Relaxed structures: Pd5AuAs

In Pd5AuAs, a fraction x of the As atoms was replaced by Sb. Every composition used one cell of 14 atoms with 2 of these sites, and the atoms and the lattice relaxed.

Pd5AuAs (P4/mmm), relaxed in PBEsol (VASP):
{"group": "P4/mmm", "cell": {"a": 3.966, "c": 6.935}, "sites": [["As", "1b", 0, 0, 0.5], ["Au", "1c", 0.5, 0.5, 0], ["Pd", "1a", 0, 0, 0], ["Pd", "4i", 0, 0.5, 0.2882]]}

Pd10Au2SbAs (I4/mmm), relaxed in PBEsol (VASP):
{"group": "I4/mmm", "cell": {"a": 5.677, "c": 14.01}, "sites": [["As", "2b", 0, 0, 0.5], ["Au", "4d", 0, 0.5, 0.25], ["Pd", "4e", 0, 0, 0.2451], ["Pd", "16m", 0.2432, 0.2432, 0.3897], ["Sb", "2a", 0, 0, 0]]}

Pd5AuSb (P4/mmm), relaxed in PBEsol (VASP):
{"group": "P4/mmm", "cell": {"a": 3.984, "c": 7.334}, "sites": [["Au", "1c", 0.5, 0.5, 0], ["Pd", "1a", 0, 0, 0], ["Pd", "4i", 0, 0.5, 0.2685], ["Sb", "1b", 0, 0, 0.5]]}
